Relaxed structures from a DFT study of an O vacancy near the interface of amorphous Al2O3 on amorphous InGaZn4O7

They can include metastable forms and reference structures, such as a clean host or a free molecule. Learned potentials proposed many of the starting structures, and made any amorphous part.

A periodic cell (Al52Ga11In11O154Zn44, charge +2), relaxed in r2SCAN:
272
Lattice="11 0 0 0 11 0 0 0 25.5228" pbc="T T T"
Al 3.635 1.339 0.028
Zn 3.682 4.422 0.011
O 5.658 3.96 0.15
Zn 0.527 1.213 0.243
O 8.518 7.671 0.152
Zn 5.06 8.697 0.345
Zn 2.263 7.049 0.44
Zn 10.47 7.908 0.43
Al 0.244 4.509 0.516
Ga 6.642 0.465 0.551
O 7.008 9.699 0.562
In 7.342 5.829 0.744
O 3.186 8.885 0.766
O 2.95 5.576 1.391
O 5.885 7.255 1.405
Zn 8.678 2.194 1.503
O 4.002 1.867 1.68
O 10.473 1.516 1.868
O 7.904 3.949 1.948
O 0.911 7.583 2.051
In 7.736 8.443 2.112
O 6.903 1.33 2.157
O 0.102 4.421 2.231
In 5.774 3.171 2.264
Zn 4.404 6.523 2.406
O 8.415 6.505 2.539
Zn 2.401 8.942 2.651
Zn 1.459 5.782 2.76
Zn 10.792 10.829 2.832
O 9.573 9.314 2.887
O 1.724 10.724 2.861
Ga 3.095 0.958 3.045
Zn 0.38 2.684 3.263
O 4.922 4.87 3.258
Zn 10.59 7.753 3.586
O 3.786 7.926 3.63
O 6.961 9.597 3.628
In 8.982 4.834 3.655
O 2.228 2.412 3.846
O 4.42 0.01 3.865
Zn 6.316 0.646 3.925
O 5.597 2.564 4.366
O 2.116 5.463 4.532
Zn 5.29 8.95 4.46
Ga 8.638 9.995 4.561
O 10.195 3.304 4.72
In 3.519 3.798 4.69
O 10.273 0.119 4.777
Zn 5.769 5.733 4.784
O 10.206 6.208 4.819
O 0.978 8.396 4.889
Zn 2.663 7.34 5.147
O 7.628 5.107 5.306
O 7.703 0.406 5.381
Zn 0.898 10.284 5.457
O 6.233 7.391 5.578
O 8.962 8.485 5.572
In 0.463 4.764 5.73
Zn 4.249 0.452 5.762
Zn 9.435 1.57 5.914
Ga 7.978 6.916 5.971
O 4.723 4.66 6.095
In 6.476 3.246 6.224
O 5.128 9.767 6.21
O 2.411 0.193 6.258
In 10.708 7.834 6.602
O 1.903 3.556 6.676
O 3.254 7.769 6.91
O 5.383 1.47 7.017
Zn 6.663 10.826 6.951
Zn 1.563 1.652 7.089
O 8.206 2.458 7.158
Zn 5.31 8.206 7.318
O 0.585 6.099 7.434
O 0.651 9.482 7.434
Zn 2.725 9.585 7.528
O 10.72 1.483 7.574
O 8.786 6.973 7.695
Zn 4.705 5.136 7.981
O 6.26 4.04 8.244
Zn 2.337 6.767 8.253
O 6.787 9.614 8.449
Zn 9.732 2.868 8.547
Ga 2.009 3.838 8.543
O 5.621 6.768 8.545
Zn 4.265 1.181 8.585
Zn 0.022 10.855 8.656
Zn 7.023 2.357 8.822
O 2.596 2.122 8.914
Zn 7.296 5.614 8.922
O 3.862 10.296 8.936
Zn 10.28 5.705 8.981
O 3.144 5.135 9.138
In 8.377 8.518 9.222
O 8.815 4.479 9.329
O 0.426 3.993 9.433
O 9.528 10.165 9.731
O 2.315 7.772 9.837
O 5.708 1.396 9.938
O 8.595 2.054 10.081
Zn 5.71 10.231 10.092
O 10.412 7.176 10.234
O 1.176 10.975 10.243
O 7.533 7.06 10.437
Zn 5.523 7.284 10.408
In 2.854 9.617 10.719
Ga 8.567 0.394 10.855
In 2.145 1.706 10.991
Ga 8.443 3.689 11.114
Ga 1.053 7.291 11.057
Zn 3.464 5.126 11.233
O 6.614 3.923 11.319
O 4.769 8.845 11.256
Ga 5.416 2.493 11.379
Zn 0.432 4.398 11.4
Zn 10.806 10.023 11.433
O 7.195 10.349 11.35
O 3.714 3.207 11.549
O 3.485 0.328 11.817
O 9.625 4.955 11.831
Zn 8.981 6.951 11.758
O 4.936 6.149 11.95
O 1.698 5.798 12.04
O 1.191 8.828 12.061
O 9.775 0.431 12.23
O 0.728 2.659 12.175
O 9.4 8.645 12.668
Zn 6.473 5.313 12.755
O 8.444 2.656 12.867
Zn 4.731 7.848 12.992
Zn 7.749 9.587 13.03
O 5.633 1.629 13.106
Ga 10.177 2.005 13.155
Al 4.121 0.549 13.417
O 8.003 6.234 13.6
Zn 0.01 8.605 13.712
Zn 9.68 5.301 13.788
O 3.003 7.544 13.883
Zn 4.271 3.295 13.998
Al 1.994 6.091 14.026
Ga 7.088 2.437 14.085
O 6.331 8.323 14.11
Zn 1.564 2.682 14.163
O 2.674 4.436 14.246
O 0.221 6.679 14.238
O 3.193 1.676 14.297
O 6.147 4.082 14.305
O 4.218 9.993 14.323
O 10.51 3.722 14.366
O 0.191 1.269 14.457
O 7.194 10.646 14.594
Al 2.851 8.937 14.94
O 1.231 9.643 14.865
Al 7.577 7.322 14.95
Al 5.775 9.773 15.237
Al 0.358 0.015 15.59
O 7.775 1.903 15.728
Al 8.128 0.201 15.947
O 9.035 7.823 15.855
Al 5.855 4.77 16.026
O 4.332 5.713 15.999
O 1.823 6.038 16.025
O 9.699 10.42 15.952
O 4.538 3.264 16.13
Al 10.705 3.756 16.087
Al 0.17 6.713 16.065
Al 2.94 4.434 16.151
O 6.855 6.357 16.225
O 1.439 3.28 16.322
O 5.276 0.175 16.547
O 10.053 5.41 16.525
O 3.177 8.428 16.592
O 6.365 8.934 16.691
O 7.337 4.142 16.96
Al 9.715 8.974 16.979
O 0.845 0.551 17.119
Al 4.761 1.798 17.073
O 0.311 8.194 17.089
O 9.799 2.832 17.218
Al 8.438 5.449 17.396
Al 3.461 6.524 17.369
Al 7.888 2.516 17.496
Al 1.527 2.027 17.604
O 7.721 0.089 17.709
Al 6.374 7.509 17.777
Al 1.908 8.672 17.824
O 3.066 4.73 17.94
O 3.22 1.582 17.962
Al 6.059 10.289 17.958
O 6.106 2.328 18.171
O 4.983 6.607 18.414
O 7.758 6.676 18.515
O 2.401 7.218 18.636
O 9.468 9.477 18.678
O 2.207 10.046 18.849
Al 10.098 3.133 19.024
O 9.142 4.644 19.003
O 8.722 1.963 19.136
O 0.96 2.931 19.052
O 5.961 8.862 19.071
Al 8.921 0.186 19.224
Al 3.309 0.365 19.246
O 5.066 0.165 19.317
Al 2.566 4.24 19.515
Al 5.719 3.106 19.68
O 6.42 4.711 19.965
Al 8.141 5.703 20.01
Al 5.169 5.951 20.039
O 3.935 3.096 20.123
O 1.146 5.314 20.059
Al 9.98 8.548 20.082
O 10.685 0.33 20.248
O 0.712 8.435 20.185
Al 2.002 7.008 20.341
Al 1.175 10.172 20.421
O 9.301 7.038 20.457
O 3.574 5.563 20.646
Al 5.023 8.659 20.56
O 7.75 10.833 20.552
O 2.456 0.427 20.804
Al 6.094 0.36 20.823
O 3.303 8.324 21.006
O 5.935 2.091 21.132
O 10.28 3.162 21.166
O 5.829 7.161 21.177
Al 0.652 4.379 21.41
O 9.546 9.26 21.649
Al 10.744 1.412 21.683
O 5.307 10.003 21.65
O 8.314 5.444 21.836
Al 4.306 2.62 21.854
O 2.222 3.764 22.055
O 1.836 6.611 22.16
Al 9.015 7.164 22.197
Al 8.374 10.474 22.22
Al 9.169 4.089 22.433
O 0.934 10.115 22.378
Al 3.295 5.329 22.524
Al 2.36 0.312 22.592
O 9.257 1.11 22.558
O 3.973 1.145 22.793
O 4.783 4.07 22.836
Al 2.972 8.04 22.777
O 1.081 1.655 22.894
O 10.773 4.837 22.902
O 6.839 0.335 23.019
O 7.647 7.895 22.964
Al 5.976 7.214 23.059
O 4.214 6.792 23.201
O 10.424 7.492 23.239
Al 10.572 9.314 23.331
O 7.782 3.359 23.392
Al 5.085 10.56 23.378
O 3.259 9.804 23.48
Al 7.949 1.593 23.626
Al 0.766 6.341 23.664
Al 1.687 3.218 23.771
Al 6.193 4.223 23.936
O 8.924 9.935 23.902
O 2.203 5.056 24.134
O 5.771 8.85 24.061
O 6.608 5.889 24.203
O 1.901 7.822 24.26
Al 7.69 8.838 24.537
O 3.077 2.767 24.773
Al 2.092 9.571 24.985
O 5.056 0.375 25.099
O 0.383 3.087 25.091
O 0.266 9.54 25.074
O 8.015 1.462 25.338
O 2.176 0.343 25.373
O 0.1 6.071 25.38

A periodic cell (Al52Ga11In11O154Zn44), relaxed in r2SCAN:
272
Lattice="11 0 0 0 11 0 0 0 25.5228" pbc="T T T"
Al 3.615 1.364 0.05
Zn 3.643 4.366 0.035
O 5.544 3.709 0.082
Zn 0.577 1.393 0.234
O 8.646 7.797 0.176
In 7.97 5.704 0.374
Zn 2.265 6.971 0.395
Zn 5.135 8.564 0.39
Ga 6.605 0.442 0.545
Al 10.604 4.596 0.471
Zn 10.579 7.949 0.495
O 6.983 9.675 0.584
O 3.243 8.85 0.757
O 3.068 5.596 1.402
O 6.113 7.13 1.371
Zn 8.638 2.171 1.572
O 3.968 1.855 1.711
O 10.49 1.53 1.872
O 0.964 7.582 2.048
In 7.766 8.346 2.129
O 6.835 1.27 2.154
O 10.968 4.453 2.212
In 5.763 3.161 2.289
O 7.836 3.764 2.32
Zn 4.588 6.473 2.34
Zn 1.461 5.681 2.608
Zn 2.451 8.878 2.632
O 8.908 6.662 2.734
Zn 10.789 10.858 2.822
O 9.568 9.374 2.927
O 1.73 10.642 3.033
Ga 3.091 0.925 3.068
Zn 0.378 2.746 3.23
O 4.92 4.839 3.326
Zn 10.515 7.659 3.506
O 3.859 7.847 3.605
In 8.992 4.802 3.707
O 6.989 9.508 3.662
O 2.204 2.39 3.845
O 4.432 10.922 3.82
Zn 6.335 0.536 3.87
O 5.429 2.458 4.442
O 2.012 5.426 4.474
Zn 5.294 8.92 4.462
Ga 8.69 9.972 4.59
In 3.493 3.8 4.678
O 10.328 0.133 4.812
O 10.257 3.326 4.768
Zn 5.771 5.748 4.84
O 0.963 8.331 4.809
Zn 2.662 7.264 5.07
O 10.006 6.242 5.182
O 7.702 0.397 5.346
O 7.584 5.009 5.318
Zn 1.056 10.283 5.258
O 6.387 7.373 5.6
Zn 4.362 0.57 5.68
In 0.443 4.791 5.796
O 8.969 8.613 5.812
Zn 9.478 1.565 5.902
Ga 8.168 6.84 5.946
O 4.685 4.666 6.109
O 2.506 0.256 6.173
In 6.484 3.236 6.184
O 5.066 9.756 6.22
In 10.812 7.902 6.582
O 1.902 3.564 6.696
O 3.305 7.706 6.832
Zn 6.682 10.776 6.906
Zn 1.565 1.643 7.017
O 5.462 1.445 7.078
O 8.233 2.443 7.137
Zn 5.408 8.14 7.255
O 0.833 9.499 7.397
Zn 2.935 9.605 7.351
O 0.646 6.152 7.486
O 10.756 1.483 7.599
O 8.752 6.873 7.776
Zn 4.716 5.109 7.988
O 6.284 4.026 8.225
Zn 2.405 6.803 8.247
O 6.787 9.596 8.429
Zn 9.726 2.859 8.53
Ga 2.015 3.834 8.55
Zn 4.261 1.175 8.575
O 5.615 6.751 8.561
Zn 0.093 10.814 8.6
Zn 7.005 2.311 8.766
O 2.613 2.124 8.934
Zn 7.329 5.618 8.852
Zn 10.278 5.724 8.95
O 3.888 10.29 8.926
O 3.161 5.118 9.159
In 8.38 8.494 9.165
O 8.83 4.465 9.341
O 0.434 3.997 9.441
O 9.556 10.136 9.68
O 5.702 1.391 9.947
O 2.387 7.721 9.886
O 8.576 2.038 10.061
Zn 5.718 10.223 10.062
O 1.187 10.965 10.236
O 10.441 7.156 10.262
O 7.539 7.074 10.444
Zn 5.539 7.289 10.408
In 2.865 9.616 10.678
Ga 8.586 0.367 10.8
In 2.141 1.704 10.988
Ga 8.435 3.682 11.086
Ga 1.082 7.274 11.066
Zn 3.471 5.133 11.21
O 6.614 3.916 11.337
O 4.78 8.855 11.26
O 7.208 10.343 11.323
Ga 5.422 2.486 11.378
Zn 0.417 4.405 11.386
Zn 10.814 10.001 11.388
O 3.728 3.214 11.608
Zn 8.99 6.956 11.741
O 3.468 0.322 11.821
O 9.61 4.943 11.841
O 4.933 6.154 11.958
O 1.7 5.783 12.066
O 1.194 8.823 12.056
O 9.788 0.42 12.184
O 0.723 2.662 12.173
Zn 6.478 5.319 12.747
O 9.388 8.644 12.678
O 8.441 2.642 12.868
Zn 4.717 7.855 12.981
Zn 7.736 9.594 13.012
O 5.625 1.62 13.114
Ga 10.168 1.986 13.124
Al 4.103 0.557 13.417
O 7.995 6.236 13.612
Zn 0.009 8.614 13.694
Zn 9.671 5.301 13.785
Zn 4.243 3.312 13.945
O 2.995 7.55 13.891
Al 1.983 6.095 14.022
Ga 7.076 2.442 14.08
O 6.319 8.333 14.11
Zn 1.538 2.694 14.166
O 0.212 6.692 14.244
O 3.171 1.687 14.292
O 6.129 4.085 14.299
O 2.657 4.444 14.26
O 4.205 10.005 14.332
O 0.164 1.268 14.447
O 10.513 3.734 14.375
O 7.189 10.65 14.593
Al 7.562 7.33 14.949
Al 2.839 8.946 14.942
O 1.22 9.653 14.86
Al 5.765 9.782 15.235
Al 0.341 0.021 15.584
O 7.754 1.912 15.73
O 9.011 7.837 15.865
Al 8.111 0.212 15.95
Al 5.837 4.777 16.017
O 4.315 5.722 16.001
O 1.812 6.051 16.033
O 9.683 10.431 15.955
O 4.521 3.274 16.125
Al 10.692 3.77 16.095
Al 0.162 6.726 16.067
Al 2.932 4.436 16.151
O 6.83 6.37 16.222
O 1.424 3.287 16.326
O 5.264 0.192 16.55
O 10.042 5.426 16.533
O 3.156 8.447 16.597
O 6.343 8.949 16.694
O 7.323 4.155 16.951
Al 9.697 8.987 16.983
O 0.832 0.563 17.108
Al 4.744 1.814 17.075
O 0.296 8.212 17.087
O 9.778 2.846 17.221
Al 8.424 5.458 17.403
Al 3.438 6.531 17.37
Al 7.868 2.531 17.497
Al 1.51 2.037 17.611
O 7.703 0.102 17.71
Al 6.354 7.521 17.777
Al 1.891 8.692 17.835
O 3.046 4.739 17.94
O 3.204 1.589 17.96
Al 6.04 10.307 17.969
O 6.086 2.349 18.172
O 4.963 6.619 18.412
O 7.736 6.683 18.515
O 2.378 7.231 18.632
O 9.446 9.495 18.676
O 2.191 10.072 18.852
O 0.931 2.938 19.049
Al 10.075 3.143 19.041
O 9.122 4.657 19.001
O 8.692 1.981 19.134
O 5.946 8.875 19.07
Al 8.898 0.205 19.235
O 5.053 0.179 19.332
Al 3.297 0.388 19.261
Al 2.557 4.269 19.528
Al 5.695 3.118 19.69
O 6.404 4.723 19.964
O 1.122 5.332 20.048
Al 8.126 5.714 20.021
Al 5.161 5.971 20.043
O 3.908 3.109 20.106
Al 9.958 8.569 20.084
O 10.65 0.356 20.243
O 0.691 8.463 20.165
Al 1.984 7.028 20.341
O 9.276 7.06 20.449
Al 1.148 10.202 20.427
O 3.559 5.58 20.63
Al 5.018 8.674 20.569
O 7.725 10.851 20.555
O 2.423 0.467 20.804
Al 6.074 0.382 20.866
O 3.29 8.35 20.984
O 5.891 2.109 21.137
O 10.257 3.177 21.161
O 5.843 7.179 21.166
Al 0.631 4.393 21.402
O 9.514 9.27 21.646
Al 10.721 1.428 21.7
O 5.281 10.014 21.662
O 8.338 5.451 21.834
Al 4.243 2.644 21.854
O 2.191 3.768 22.033
O 1.82 6.644 22.137
Al 9.017 7.177 22.2
Al 8.365 10.502 22.226
O 0.897 10.156 22.353
Al 9.148 4.09 22.478
Al 3.291 5.343 22.527
Al 2.326 0.354 22.603
O 9.227 1.133 22.558
O 3.937 1.173 22.794
O 4.731 4.078 22.819
Al 2.964 8.067 22.764
O 1.037 1.687 22.921
O 10.782 4.837 22.911
O 6.819 0.348 23.008
O 7.66 7.863 23.026
O 4.202 6.828 23.15
Al 5.971 7.203 23.076
O 10.439 7.502 23.215
O 7.732 3.343 23.361
Al 10.571 9.325 23.352
Al 5.058 10.555 23.404
O 3.228 9.844 23.473
Al 7.927 1.601 23.657
Al 0.793 6.366 23.673
Al 1.579 3.319 23.809
O 8.916 9.962 23.893
Al 6.121 4.184 23.973
O 2.246 5.093 24.083
O 5.759 8.855 24.062
O 6.517 5.854 24.157
O 1.928 7.843 24.245
Al 7.703 8.864 24.567
O 2.908 2.747 24.823
O 0.294 9.541 25.049
Al 2.118 9.573 25.017
O 5.026 0.397 25.084
O 0.227 3.205 25.078
O 8.001 1.447 25.366
O 0.237 6.119 25.404
O 2.162 0.333 25.476

A periodic cell (Al52Ga11In11O154Zn44, charge +2), relaxed in r2SCAN:
272
Lattice="11 0 0 0 11 0 0 0 25.5228" pbc="T T T"
Zn 0.36 0.974 0.014
Al 0.634 4.449 0.03
Al 3.682 1.36 0.119
O 5.626 3.704 0.136
O 8.522 7.704 0.167
O 2.301 0.326 0.284
Zn 3.689 4.181 0.301
Zn 5.208 8.802 0.458
Ga 6.713 0.521 0.563
O 7.035 9.738 0.575
In 7.472 5.867 0.679
O 3.304 8.818 0.7
Zn 10.296 7.226 0.995
O 3.336 5.803 1.203
Zn 8.761 2.283 1.471
O 6.097 7.285 1.51
O 4.04 1.986 1.736
O 0.954 4.233 1.71
O 10.529 1.535 1.79
O 7.898 4.068 1.902
O 0.857 7.536 2.146
In 7.84 8.515 2.129
O 7.008 1.384 2.163
In 5.832 3.194 2.325
O 8.869 6.587 2.427
Zn 1.748 5.81 2.462
Zn 4.584 6.587 2.479
Zn 2.412 8.854 2.509
Zn 10.801 10.949 2.87
Ga 3.119 0.924 3.033
Zn 0.579 2.826 2.982
O 9.63 9.359 2.997
O 1.752 10.614 3.095
O 4.942 4.879 3.323
O 3.829 7.966 3.62
In 8.917 4.904 3.673
Zn 10.642 7.766 3.709
O 7.031 9.603 3.668
O 4.511 0.012 3.801
Zn 6.413 0.655 3.915
O 2.279 2.351 3.893
O 5.688 2.535 4.381
O 10.403 3.61 4.352
O 2.105 5.523 4.401
Zn 5.323 8.991 4.448
Ga 8.71 10.002 4.64
In 3.473 3.833 4.695
O 10.344 0.156 4.843
Zn 5.762 5.758 4.901
O 9.957 6.367 5.045
O 1.01 8.376 4.985
Zn 2.709 7.34 5.126
Zn 1.119 10.323 5.224
O 7.598 5.034 5.294
O 7.726 0.391 5.44
O 6.409 7.406 5.572
Zn 4.335 0.514 5.697
In 0.473 4.911 5.655
O 8.984 8.672 5.868
Ga 8.177 6.909 5.975
Zn 9.434 1.358 6.115
O 4.695 4.637 6.114
O 2.503 0.243 6.214
In 6.525 3.231 6.216
O 5.095 9.757 6.211
O 1.844 3.601 6.629
In 10.791 7.979 6.736
O 3.344 7.729 6.886
O 5.436 1.459 7.027
Zn 1.568 1.666 7.004
Zn 6.651 10.78 6.97
O 8.284 2.488 7.167
Zn 5.41 8.161 7.285
O 0.634 6.153 7.421
Zn 2.883 9.604 7.448
O 0.852 9.514 7.543
O 10.772 1.478 7.636
O 8.807 6.914 7.774
Zn 4.721 5.096 8.011
O 6.298 4.03 8.217
Zn 2.395 6.798 8.253
O 6.771 9.563 8.45
Ga 1.99 3.849 8.498
Zn 4.275 1.205 8.572
Zn 9.781 2.891 8.582
O 5.638 6.736 8.553
Zn 0.112 10.853 8.695
Zn 7.06 2.364 8.825
O 2.6 2.141 8.887
Zn 7.327 5.628 8.899
Zn 10.276 5.726 8.951
O 3.896 10.32 8.951
O 3.143 5.116 9.131
In 8.384 8.515 9.237
O 0.424 4.012 9.418
O 8.819 4.479 9.357
O 9.557 10.16 9.715
O 5.729 1.401 9.928
O 2.384 7.726 9.884
O 8.615 2.045 10.087
Zn 5.706 10.23 10.089
O 10.44 7.17 10.239
O 1.201 10.985 10.305
Zn 5.532 7.285 10.406
O 7.538 7.064 10.46
In 2.867 9.614 10.709
Ga 8.585 0.378 10.841
In 2.182 1.718 10.984
Ga 8.445 3.688 11.117
Ga 1.077 7.275 11.064
Zn 3.464 5.125 11.205
O 6.617 3.909 11.325
O 4.78 8.841 11.268
O 7.215 10.321 11.325
Ga 5.432 2.473 11.381
Zn 0.427 4.385 11.391
Zn 10.818 10.015 11.45
O 3.736 3.206 11.577
O 3.521 0.329 11.807
O 9.629 4.952 11.839
Zn 8.999 6.939 11.754
O 4.932 6.137 11.94
O 1.698 5.771 12.046
O 1.197 8.813 12.068
O 9.765 0.409 12.24
O 0.735 2.643 12.17
Zn 6.468 5.307 12.745
O 9.396 8.625 12.681
O 8.448 2.648 12.865
Zn 4.717 7.827 12.984
Zn 7.742 9.569 13.022
O 5.644 1.608 13.109
Ga 10.179 1.988 13.148
Al 4.131 0.526 13.417
O 7.986 6.21 13.617
Zn 0.012 8.584 13.71
Zn 9.662 5.281 13.788
O 2.99 7.512 13.876
Zn 4.257 3.287 13.95
Al 1.98 6.059 14.009
Ga 7.088 2.436 14.076
O 6.304 8.287 14.134
Zn 1.564 2.645 14.156
O 2.663 4.409 14.245
O 0.207 6.656 14.23
O 3.2 1.651 14.3
O 6.137 4.07 14.3
O 4.209 9.968 14.327
O 10.504 3.702 14.352
O 0.174 1.245 14.466
O 7.184 10.603 14.599
Al 2.844 8.904 14.93
O 1.227 9.622 14.874
Al 7.55 7.29 14.964
Al 5.763 9.735 15.248
Al 0.336 10.983 15.596
O 7.759 1.881 15.72
Al 8.122 0.179 15.936
O 8.996 7.787 15.877
Al 5.84 4.735 16.023
O 4.321 5.681 16.013
O 1.8 5.995 16.02
Al 0.148 6.674 16.049
O 9.682 10.379 15.969
O 4.523 3.244 16.109
Al 10.685 3.735 16.069
Al 2.926 4.404 16.143
O 1.418 3.255 16.309
O 6.837 6.327 16.256
O 5.266 0.137 16.547
O 10.026 5.382 16.521
O 3.164 8.363 16.573
O 6.353 8.914 16.723
Al 4.745 1.769 17.023
O 7.321 4.116 16.968
Al 9.68 8.932 17.003
O 0.8 0.536 17.13
O 0.277 8.154 17.059
O 9.773 2.823 17.207
Al 8.397 5.457 17.382
Al 3.448 6.491 17.362
Al 7.863 2.485 17.495
Al 1.505 2.003 17.582
O 7.719 0.102 17.707
Al 6.338 7.499 17.815
Al 1.87 8.586 17.78
O 3.206 1.562 17.922
O 3.045 4.684 17.953
Al 6.064 10.269 17.974
O 6.065 2.306 18.146
O 4.929 6.624 18.451
O 7.754 6.699 18.529
O 2.365 7.151 18.611
O 9.416 9.424 18.71
O 2.206 9.975 18.752
O 0.939 2.938 19.021
Al 10.077 3.165 18.984
O 9.102 4.659 19.015
Al 3.312 0.289 19.139
O 5.942 8.847 19.118
Al 8.923 0.167 19.21
O 8.74 1.959 19.155
O 5.062 0.149 19.296
Al 2.409 4.179 19.482
Al 5.608 3.123 19.61
O 6.286 4.723 19.883
Al 8.057 5.708 20.008
O 1.061 5.311 20.052
Al 5.047 5.947 20.077
O 0.642 8.357 20.051
O 10.748 0.353 20.182
O 3.829 3.121 20.169
Al 9.907 8.507 20.16
Al 1.948 6.971 20.308
Al 1.184 10.086 20.307
O 7.713 10.841 20.523
O 9.211 7.018 20.631
Al 4.965 8.652 20.594
O 2.494 0.349 20.68
O 3.448 5.593 20.715
Al 6.06 0.369 20.817
O 3.226 8.31 20.981
O 5.915 2.12 21.063
O 10.29 3.228 21.24
O 5.686 7.138 21.268
Al 0.498 4.635 21.525
Al 10.715 1.464 21.566
O 9.671 9.502 21.601
O 5.257 10.016 21.663
Al 4.359 2.63 21.835
O 8.022 5.295 21.764
O 1.975 3.894 22.239
O 1.665 6.615 22.219
O 1.234 9.715 22.201
Al 8.372 10.544 22.174
Al 2.46 0.169 22.425
Al 8.982 4.012 22.364
Al 9.031 6.801 22.38
O 9.24 1.187 22.503
Al 3.154 5.383 22.557
O 3.95 1.174 22.739
O 1.126 1.392 22.705
Al 2.577 8.282 22.682
O 10.338 5.21 22.75
O 4.661 4.099 22.853
O 6.812 0.387 22.973
O 7.665 7.692 23.043
Al 5.9 7.207 23.119
O 10.336 7.661 23.284
Al 10.57 9.42 23.258
O 7.665 3.325 23.418
O 4.008 6.869 23.351
Al 5.115 10.566 23.412
Al 7.952 1.585 23.644
Al 1.67 2.825 23.645
O 3.284 9.885 23.554
Al 0.577 6.518 23.819
O 8.85 9.974 23.838
Al 6.078 4.165 23.986
O 5.812 8.856 24.071
O 6.416 5.848 24.302
O 1.715 7.974 24.333
O 1.899 5.199 24.408
Al 7.73 8.805 24.495
O 0.278 2.911 24.743
O 0.382 10.164 24.721
O 3.022 2.731 24.769
O 5.113 0.438 25.11
Al 2.121 9.681 25.067
Zn 3.133 6.933 25.212
O 8.122 1.444 25.34
O 10.632 5.842 25.277
